Relaxed crystal structures

DyGa3 (Pm-3m), relaxed in r2SCAN:
{"group": "Pm-3m", "cell": {"a": 4.23}, "sites": [["Dy", "1a", 0, 0, 0], ["Ga", "3c", 0, 0.5, 0.5]]}

Ce3Ga (Pm-3m), relaxed in r2SCAN:
{"group": "Pm-3m", "cell": {"a": 4.7}, "sites": [["Ce", "3c", 0, 0.5, 0.5], ["Ga", "1a", 0, 0, 0]]}
